Relaxed structures from a DFT study of interstitial F at the coincidence interface of Al-terminated θ-CuAl2(001) with O-terminated α-quartz SiO2(0001)

They can include metastable forms and reference structures, such as a clean host or a free molecule. Learned potentials proposed many of the starting structures, and made any amorphous part.

A slab (Al60Cu30FO60Si25, net moment 1.7 μB), relaxed in r2SCAN with the first 33 atoms held:
176
Lattice="6.0007 6.0007 0 -12.0015 6.0007 0 0 0 34.44" pbc="T T F"
Si 0.973 8.276 14.96
Si -8.948 5.575 15.169
Si -3.844 6.82 15.224
Si -0.735 3.488 15.343
Si -7.188 10.127 15.366
O -0.461 8.734 15.455
O -10.153 6.341 15.935
O -2.442 6.659 16.078
O 3.544 3.689 16.25
O -8.274 4.513 16.232
O -5.091 6.608 16.162
O 2.003 7.923 16.155
O 0.512 3.317 16.334
O -2.027 3.926 16.295
Al -1.923 8.589 16.326
O -5.868 10.186 16.315
Al -11.251 5.637 17.222
Cu -9.641 8.009 17.177
Al -3.192 2.905 17.411
Al -2.028 5.475 17.397
Cu 2.129 6.307 17.576
Al 0.736 4.32 17.81
Al -5.433 6.169 17.845
Al 3.356 4.197 17.956
Al -7.807 4.883 18.028
Cu -5.854 8.768 18.124
Cu 0.384 1.928 18.578
Cu -5.693 3.621 18.627
Al 4.371 6.695 18.581
Al -0.073 6.829 18.58
Al -7.758 7.617 18.769
Cu -3.624 4.786 19.001
Al -4.044 9.908 18.999
O -8.611 7.805 6.535
O -3.506 9.715 6.498
O -0.246 0.691 6.578
O -3.262 3.978 6.569
O 1.538 5.705 6.675
O -10.895 6.524 7.42
O -6.27 7.831 7.604
O -2.167 4.127 7.746
O 2.666 5.832 7.82
Si -4.077 9.253 7.903
Si -7.911 7.769 7.985
Si -3.748 4.032 8.112
O -5.754 9.101 8.079
Si -0.337 0.582 8.188
Si 1.137 5.423 8.216
O -3.461 7.805 8.328
O -4.453 5.331 8.738
O -4.344 2.748 8.839
O 0.853 3.965 8.791
O -8.239 6.421 8.812
O 5.199 5.305 8.987
O -8.241 9 8.993
O -0.69 1.848 9.103
O 0.288 6.516 9.057
O -3.822 10.295 9.144
Si -3.897 6.705 9.399
Si -0.032 3.114 9.838
Si -7.515 10.153 9.837
Si -8.954 5.438 9.856
Si 0.896 7.782 9.875
O -2.597 6.333 10.292
O -1.213 4.042 10.405
O -5.058 7.266 10.375
O -7.796 4.748 10.749
O 3.325 4.9 10.689
O -0.261 8.589 10.65
O -9.933 6.253 10.875
O 1.951 7.187 10.941
O -6.46 9.52 10.896
O 0.879 2.593 11.073
Si -1.939 5.211 11.225
Si -5.688 8.238 11.475
Si -6.908 3.725 11.587
Si 2.693 5.966 11.695
Si -10.466 7.373 11.903
O -3.106 4.444 12.047
O -0.884 5.974 12.182
O -5.739 4.555 12.347
O -6.724 7.332 12.339
O -4.511 8.784 12.452
O 1.606 5.118 12.57
O 3.805 6.693 12.606
O -1.877 9.014 12.702
O -9.252 7.947 12.83
O 0.415 0.739 12.905
Si -4.313 4.619 13.085
Si 0.267 5.69 13.271
Si -3.317 9.238 13.383
Si -7.78 7.762 13.474
Si -1.006 0.797 13.673
O -4.026 6.045 13.836
O -9.486 4.76 13.883
O 0.762 7.033 13.978
O -7.145 9.104 14.12
O -4.252 3.468 14.193
O -0.4 4.701 14.352
O -1.113 2.176 14.515
O -7.861 6.651 14.662
O 4.765 5.63 14.765
O -3.393 8.397 14.838
Cu -1.888 8.471 18.865
Cu -9.752 6.344 19.19
Cu -1.033 4.284 19.514
Cu -4.093 7.4 19.544
Cu 2.04 7.708 19.576
Cu -7.026 10.353 19.7
Al -2.121 6.322 20.629
Al 0.953 5.442 20.754
Al -0.186 2.298 20.895
Al 2.87 3.496 20.921
Al -5.125 5.417 20.869
Al -6.021 8.334 20.856
Al -0.106 8.411 20.866
Al -3.098 3.519 21.026
Al 3.912 6.302 21.074
Al -7.956 6.37 21.068
Al -2.877 9.213 21.111
Al -4.9 11.153 21.149
Cu -10.083 7.369 21.898
Cu -1.014 4.405 22.01
Cu 1.921 7.415 22.012
Cu -6.997 4.371 22.107
Cu -4.047 7.323 22.11
Cu -7.02 10.311 22.131
Al 1.01 3.383 23.196
Al -0.065 6.402 23.226
Al -8.034 8.292 23.249
Al -0.099 0.401 23.27
Al -1.985 2.337 23.256
Al -4.985 3.454 23.281
Al -9.074 5.283 23.318
Al -3.034 5.345 23.256
Al 2.875 5.275 23.313
Al -6.07 6.4 23.345
Al -4.99 9.358 23.348
Al -1.968 8.286 23.407
Cu -0.999 4.357 24.44
Cu -10.058 7.346 24.407
Cu 1.976 7.381 24.395
Cu -7.026 4.356 24.546
Cu -4.029 7.335 24.547
Cu -7.057 10.316 24.523
Al -0.062 2.317 25.627
Al -3.062 3.446 25.6
Al 1.04 5.334 25.595
Al -8.007 6.419 25.639
Al 4.026 6.416 25.581
Al -0.066 8.288 25.632
Al -4.999 11.272 25.627
Al 2.897 3.367 25.705
Al -1.952 6.364 25.653
Al -6.094 8.297 25.713
Al -5.005 5.323 25.754
Al -3.073 9.38 25.764
Cu -10.097 7.323 26.837
Cu 1.987 7.416 26.814
Cu -0.961 4.325 26.926
Cu -7.043 4.331 27.013
Cu -4.034 7.344 27.046
Cu -7.093 10.302 26.987
Al -0.136 0.387 27.865
Al -1.959 2.286 27.855
Al -4.933 3.414 27.898
Al -3.06 5.21 27.906
Al -9.125 5.339 27.925
Al 2.94 5.49 27.884
Al -6.311 6.571 27.904
Al -1.74 8.052 27.868
Al -4.954 9.487 27.932
Al 1.175 3.463 27.979
Al 0.201 6.203 28.054
Al -8.237 8.336 28.152
F 2.424 2.841 29.343

A slab (Al60Cu30FO60Si25, net moment 1.7 μB), relaxed in r2SCAN with the first 33 atoms held:
176
Lattice="6.0007 6.0007 0 -12.0015 6.0007 0 0 0 34.44" pbc="T T F"
Si 0.973 8.276 14.96
Si -8.948 5.575 15.169
Si -3.844 6.82 15.224
Si -0.735 3.488 15.343
Si -7.188 10.127 15.366
O -0.461 8.734 15.455
O -10.153 6.341 15.935
O -2.442 6.659 16.078
O 3.544 3.689 16.25
O -8.274 4.513 16.232
O -5.091 6.608 16.162
O 2.003 7.923 16.155
O 0.512 3.317 16.334
O -2.027 3.926 16.295
Al -1.923 8.589 16.326
O -5.868 10.186 16.315
Al -11.251 5.637 17.222
Cu -9.641 8.009 17.177
Al -3.192 2.905 17.411
Al -2.028 5.475 17.397
Cu 2.129 6.307 17.576
Al 0.736 4.32 17.81
Al -5.433 6.169 17.845
Al 3.356 4.197 17.956
Al -7.807 4.883 18.028
Cu -5.854 8.768 18.124
Cu 0.384 1.928 18.578
Cu -5.693 3.621 18.627
Al 4.371 6.695 18.581
Al -0.073 6.829 18.58
Al -7.758 7.617 18.769
Cu -3.624 4.786 19.001
Al -4.044 9.908 18.999
O -8.612 7.803 6.537
O -3.51 9.716 6.498
O -0.242 0.707 6.582
O -3.258 3.981 6.572
O 1.525 5.703 6.674
O -10.894 6.533 7.428
O -6.271 7.827 7.608
O -2.167 4.124 7.755
O 2.657 5.83 7.815
Si -4.08 9.253 7.902
Si -7.913 7.766 7.987
Si -3.751 4.032 8.113
O -5.757 9.1 8.077
Si -0.339 0.585 8.191
Si 1.131 5.419 8.216
O -3.464 7.804 8.326
O -4.455 5.33 8.741
O -4.355 2.746 8.83
O 0.849 3.96 8.791
O -8.241 6.418 8.814
O 5.194 5.302 8.978
O -8.243 8.997 8.995
O -0.696 1.844 9.114
O 0.285 6.51 9.063
O -3.826 10.294 9.144
Si -3.897 6.705 9.399
Si -0.034 3.113 9.842
Si -7.516 10.153 9.835
Si -8.956 5.435 9.856
Si 0.894 7.781 9.874
O -2.596 6.334 10.289
O -1.211 4.042 10.411
O -5.058 7.266 10.377
O -7.798 4.744 10.748
O 3.326 4.901 10.689
O -0.259 8.587 10.654
O -9.934 6.251 10.876
O 1.957 7.191 10.935
O -6.459 9.522 10.894
O 0.881 2.592 11.075
Si -1.941 5.213 11.226
Si -5.689 8.239 11.475
Si -6.91 3.723 11.589
Si 2.693 5.968 11.692
Si -10.467 7.371 11.905
O -3.112 4.446 12.043
O -0.891 5.978 12.186
O -6.727 7.334 12.337
O -5.744 4.555 12.351
O -4.515 8.785 12.454
O 1.601 5.121 12.563
O 3.802 6.693 12.608
O -1.88 9.011 12.703
O -9.254 7.945 12.833
O 0.413 0.737 12.904
Si -4.316 4.62 13.085
Si 0.265 5.691 13.27
Si -3.319 9.238 13.384
Si -7.781 7.762 13.475
Si -1.007 0.797 13.673
O -4.027 6.045 13.836
O -9.486 4.76 13.883
O 0.762 7.033 13.978
O -7.145 9.104 14.12
O -4.252 3.468 14.193
O -0.399 4.7 14.351
O -1.114 2.176 14.515
O -7.86 6.65 14.663
O 4.764 5.63 14.766
O -3.393 8.397 14.84
Cu -1.885 8.471 18.868
Cu -9.752 6.344 19.183
Cu -1.03 4.263 19.512
Cu -4.09 7.401 19.538
Cu 2.039 7.695 19.581
Cu -7.029 10.352 19.703
Al -2.116 6.315 20.617
Al 0.953 5.431 20.748
Al -0.176 2.285 20.905
Al 2.874 3.492 20.942
Al -5.12 5.412 20.86
Al -6.021 8.338 20.852
Al -0.104 8.396 20.873
Al -3.102 3.503 21.029
Al 3.908 6.298 21.077
Al -7.965 6.375 21.069
Al -2.885 9.229 21.11
Al -4.903 11.17 21.146
Cu -10.079 7.37 21.93
Cu -1.014 4.395 21.996
Cu 1.918 7.398 22.029
Cu -6.994 4.372 22.091
Cu -4.043 7.324 22.084
Cu -7.015 10.318 22.137
Al 1.012 3.381 23.213
Al -3.043 5.336 23.231
Al -0.068 6.391 23.22
Al -0.085 0.405 23.293
Al -1.998 2.318 23.258
Al -4.984 3.434 23.285
Al -9.076 5.299 23.325
Al 2.889 5.277 23.335
Al -6.077 6.405 23.316
Al -8.036 8.299 23.266
Al -4.983 9.37 23.33
Al -1.958 8.287 23.387
Cu -1.018 4.354 24.412
Cu 1.967 7.357 24.438
Cu -7.024 4.358 24.521
Cu -10.053 7.34 24.473
Cu -4.035 7.339 24.496
Cu -7.029 10.336 24.531
Al -0.079 2.291 25.603
Al -3.055 3.39 25.633
Al 1.025 5.296 25.611
Al -1.961 6.379 25.622
Al 4.023 6.396 25.64
Al 2.908 3.372 25.673
Al -4.967 5.284 25.673
Al -8.004 6.413 25.664
Al -6.093 8.299 25.686
Al -0.059 8.291 25.655
Al -3.112 9.424 25.679
Al -5.035 11.346 25.759
Cu -1.021 4.331 26.872
Cu -4.03 7.335 26.946
Cu 1.985 7.35 26.902
Cu -7.021 4.334 26.967
Cu -10.067 7.34 26.974
Cu -7.038 10.368 26.987
Al -1.852 2.185 27.817
Al -4.902 3.439 27.883
Al 1.019 3.431 27.897
Al -9.101 5.244 27.909
Al -3.065 5.259 27.883
Al 2.866 5.281 27.897
Al -0.038 6.342 27.915
Al -6.155 6.459 27.887
Al -1.899 8.197 27.865
Al -8.001 8.299 27.939
Al -4.939 9.405 27.916
Al -0.005 0.311 28.283
F -11.738 6.045 29.917
